Relaxed point defects in Nb2O5 (C2/m)

Each is one defect in a periodic cell, named by the atoms that it adds and removes. Nearby atoms may have rearranged, and its site needn't be the most stable one. Unless it was free, the lattice is the bulk crystal's, which may come from another functional.

One interstitial Co atom (CoNb18O45, charge +3, atomic moments summing to 1.9 μB), loosely relaxed in r2SCAN:
64
Lattice="-6.5012 -5.7359 3.9744 6.5012 -5.7359 -3.9744 6.3404 -5.7359 7.9721" pbc="T T T"
O 4.539 -5.801 -2.088
Nb 4.55 -9.625 -0.304
Nb 4.551 -5.669 -0.304
O 2.392 -9.541 -0.006
O 2.392 -5.752 -0.005
O 4.052 -3.819 0.015
O -0.064 -7.65 0.066
Nb 1.766 -7.649 0.105
O 4.129 -7.647 0.082
Nb 1.871 -3.829 0.295
O -1.99 -7.642 1.874
O -1.959 -3.752 1.887
O 4.443 -9.395 1.978
O 2.096 -7.645 2.002
Co 4.018 -7.645 1.962
O 4.438 -5.892 1.977
O 1.908 -11.447 2.082
O 8.375 -9.533 2.082
O 1.91 -3.838 2.082
Nb 4.488 -13.383 3.667
Nb -1.967 -7.647 3.656
Nb 10.966 -11.491 3.763
O 4.034 -7.647 3.847
Nb 4.549 -9.662 3.94
O 10.453 -9.588 3.938
O -0.065 -7.649 3.899
Nb 4.55 -5.631 3.939
O 2.337 -13.383 3.979
O 6.381 -13.388 4
O 3.999 -11.479 3.97
O 8.796 -11.489 4.004
O -0.095 -11.417 4.021
O 6.407 -9.727 3.979
O 2.337 -9.555 4.021
O -4.122 -7.647 4.006
O -2.45 -5.738 3.989
O 2.336 -5.739 4.021
O -0.095 -3.883 4.021
O 4.001 -3.814 3.972
Nb 1.783 -11.467 4.269
Nb 8.303 -9.583 4.276
Nb 1.776 -7.649 4.25
Nb -4.63 -5.733 4.27
Nb 1.783 -3.831 4.268
O 4.495 -13.375 5.871
O 4.429 -9.368 5.883
O -1.951 -7.642 5.863
O 4.424 -5.921 5.882
O 1.875 -7.646 6.048
O 8.372 -13.38 6.062
O 1.876 -11.487 6.057
O 8.334 -9.545 6.062
Nb 4.372 -13.384 7.647
Nb 4.465 -9.54 7.737
O 3.952 -11.441 7.914
O 6.33 -17.163 7.954
O 2.275 -13.382 7.963
O -0.093 -11.314 7.952
O 6.33 -9.61 7.956
O 2.295 -9.541 7.979
O 3.958 -7.647 7.977
Nb 1.741 -7.649 8.194
Nb 1.803 -11.45 8.251
O 1.833 -11.476 10.037

One interstitial Co atom (CoNb18O45, charge +1, atomic moments summing to 1.9 μB), loosely relaxed in r2SCAN:
64
Lattice="-6.5012 -5.7359 3.9744 6.5012 -5.7359 -3.9744 6.3404 -5.7359 7.9721" pbc="T T T"
O 4.499 -5.712 -2.1
Nb 4.574 -9.598 -0.31
Nb 4.573 -5.699 -0.31
O 2.383 -9.552 -0.008
O 4.132 -7.647 -0.007
O 2.383 -5.742 -0.006
O 4.038 -3.816 -0.021
O -0.023 -7.653 0.1
Nb 1.825 -7.65 0.211
Nb 1.877 -3.835 0.287
O 4.439 -9.569 1.906
O -1.957 -7.639 1.894
O 4.446 -5.708 1.904
O -2.003 -3.836 1.875
O 2.177 -7.644 2.046
O 1.866 -11.461 2.076
O 8.316 -9.515 2.082
Co 4.211 -7.637 2.08
O 1.866 -3.822 2.075
Nb 4.497 -13.385 3.68
Nb 10.962 -11.474 3.717
Nb -1.966 -7.648 3.679
Nb 4.527 -9.583 3.793
Nb 4.528 -5.716 3.794
O 3.979 -11.489 3.937
O -0.049 -7.65 3.879
O 3.979 -3.804 3.936
O 2.344 -13.383 3.98
O 6.392 -13.389 4.047
O 8.771 -11.479 4.005
O -0.063 -11.446 3.962
O 6.396 -9.583 3.976
O 10.431 -9.557 3.989
O 2.326 -9.549 4.011
O -4.105 -7.647 4.025
O -2.464 -5.74 3.956
O 2.328 -5.746 4.012
O -0.063 -3.86 3.964
O 4.043 -7.649 4.155
Nb 1.829 -11.467 4.266
Nb 8.29 -9.572 4.28
Nb 1.784 -7.65 4.274
Nb -4.624 -5.728 4.262
Nb 1.83 -3.832 4.265
O 4.519 -13.374 5.895
O 4.404 -9.673 5.89
O -1.871 -7.639 5.868
O 4.407 -5.613 5.89
O 8.374 -13.379 6.088
O 1.814 -11.506 6.056
O 8.256 -9.516 6.068
O 1.807 -7.644 6.068
Nb 4.404 -13.384 7.678
Nb 4.46 -9.559 7.691
O 3.957 -7.647 7.888
O 2.288 -13.383 7.969
O -0.105 -11.465 7.952
O 3.93 -11.472 7.965
O 2.27 -9.552 7.979
O 6.328 -9.566 7.964
O 6.328 -5.739 7.964
Nb 1.751 -7.649 8.244
Nb 1.789 -11.462 8.255
O 1.755 -11.503 10.043

One interstitial Co atom (CoNb18O45, charge +2, atomic moments summing to 2.9 μB), loosely relaxed in r2SCAN:
64
Lattice="-6.5012 -5.7359 3.9744 6.5012 -5.7359 -3.9744 6.3404 -5.7359 7.9721" pbc="T T T"
O 4.502 -5.713 -2.109
Nb 4.571 -9.604 -0.319
Nb 4.569 -5.69 -0.323
O 2.389 -9.542 0.005
O 4.12 -7.643 -0.039
O 2.388 -5.749 0.001
O 4.046 -3.82 -0.001
O -0.039 -7.656 0.089
Nb 1.796 -7.65 0.129
Nb 1.88 -3.831 0.294
O 4.496 -9.448 1.935
O -1.966 -7.629 1.888
O 4.494 -5.792 1.929
O -1.998 -3.816 1.871
O 2.14 -7.637 2.027
Co 4.041 -7.616 2.029
O 1.903 -11.454 2.081
O 8.325 -9.528 2.084
O 1.899 -3.825 2.08
Nb 4.49 -13.394 3.677
Nb 10.969 -11.482 3.735
Nb -1.968 -7.647 3.671
O 3.995 -11.476 3.939
Nb 4.54 -9.62 3.851
O -0.06 -7.66 3.892
Nb 4.538 -5.699 3.855
O 3.993 -3.824 3.942
O 2.35 -13.385 3.991
O 6.385 -13.398 4.024
O 8.775 -11.486 4.005
O -0.068 -11.449 3.96
O 2.33 -9.551 4.004
O 6.396 -9.613 3.996
O 10.435 -9.565 3.98
O -4.111 -7.646 4.016
O 2.331 -5.751 4.008
O -2.453 -5.733 3.983
O 6.395 -5.736 3.996
O -0.067 -3.868 3.963
O 4.035 -7.653 4.121
Nb 1.811 -11.469 4.267
Nb 8.302 -9.579 4.284
Nb 1.775 -7.655 4.27
Nb -4.621 -5.732 4.27
Nb 1.814 -3.838 4.268
O 4.515 -13.366 5.886
O 4.404 -9.614 5.894
O -1.908 -7.635 5.871
O 4.403 -5.647 5.895
O 8.358 -13.377 6.073
O 1.829 -11.485 6.058
O 8.286 -9.528 6.069
O 1.822 -7.645 6.066
Nb 4.386 -13.387 7.667
Nb 4.468 -9.559 7.71
O 3.961 -7.648 7.905
O 2.285 -13.384 7.967
O 3.934 -11.464 7.955
O 6.333 -9.582 7.968
O 2.273 -9.548 7.979
O 6.334 -5.732 7.966
Nb 1.743 -7.652 8.209
Nb 1.8 -11.459 8.258
O 1.793 -11.481 10.045

One interstitial Co atom (CoNb18O45, charge +4, atomic moments summing to 2.8 μB), loosely relaxed in r2SCAN:
64
Lattice="-6.5012 -5.7359 3.9744 6.5012 -5.7359 -3.9744 6.3404 -5.7359 7.9721" pbc="T T T"
O 4.544 -5.826 -2.071
Nb 4.56 -9.642 -0.283
Nb 4.56 -5.652 -0.284
Nb 1.747 -7.649 -0.06
O 2.397 -9.528 0.002
O 2.397 -5.766 0.003
O 4.051 -3.818 0.026
O 6.405 -9.638 0.078
O -0.071 -7.651 0.065
O 4.152 -7.647 0.141
Nb 1.867 -3.833 0.301
O -1.995 -7.641 1.87
O -1.954 -3.728 1.905
O 4.416 -9.372 1.996
O 2.124 -7.646 1.981
Co 3.929 -7.646 1.971
O 4.412 -5.917 1.996
O 1.911 -11.428 2.085
O 8.412 -9.556 2.082
O 1.914 -3.856 2.085
Nb -1.986 -7.648 3.647
Nb 4.469 -13.382 3.655
Nb 10.97 -11.492 3.8
O 4.091 -7.646 3.806
O 10.453 -9.593 3.944
O -0.069 -7.649 3.874
O 2.323 -13.382 3.976
O 6.371 -13.387 3.993
O 3.993 -11.48 3.966
O 8.798 -11.499 4.011
O 6.417 -9.761 3.959
Nb 4.565 -9.677 3.999
O 2.345 -9.535 4.02
O -4.131 -7.647 4.008
O 2.345 -5.758 4.02
O -2.452 -5.739 3.999
Nb 4.566 -5.614 3.997
O 3.995 -3.811 3.968
O -0.096 -11.397 4.051
Nb 1.753 -7.648 4.216
Nb 1.785 -11.461 4.273
Nb 8.306 -9.584 4.28
Nb -4.634 -5.73 4.275
Nb 1.785 -3.835 4.272
O 4.5 -13.374 5.864
O 4.432 -9.346 5.893
O -1.936 -7.639 5.855
O 4.427 -5.944 5.891
O 8.363 -13.38 6.029
O 1.858 -7.645 6.035
O 1.909 -11.465 6.056
O 8.347 -9.566 6.065
Nb 4.36 -13.384 7.637
Nb 4.469 -9.54 7.776
O 3.951 -11.437 7.92
O -0.084 -11.277 7.932
O 6.329 -17.149 7.958
O 2.267 -13.383 7.96
O 6.329 -9.626 7.96
O 2.297 -9.532 7.986
O 3.958 -7.647 7.97
Nb 1.724 -7.649 8.084
Nb 1.806 -11.45 8.255
O 1.843 -11.457 10.04
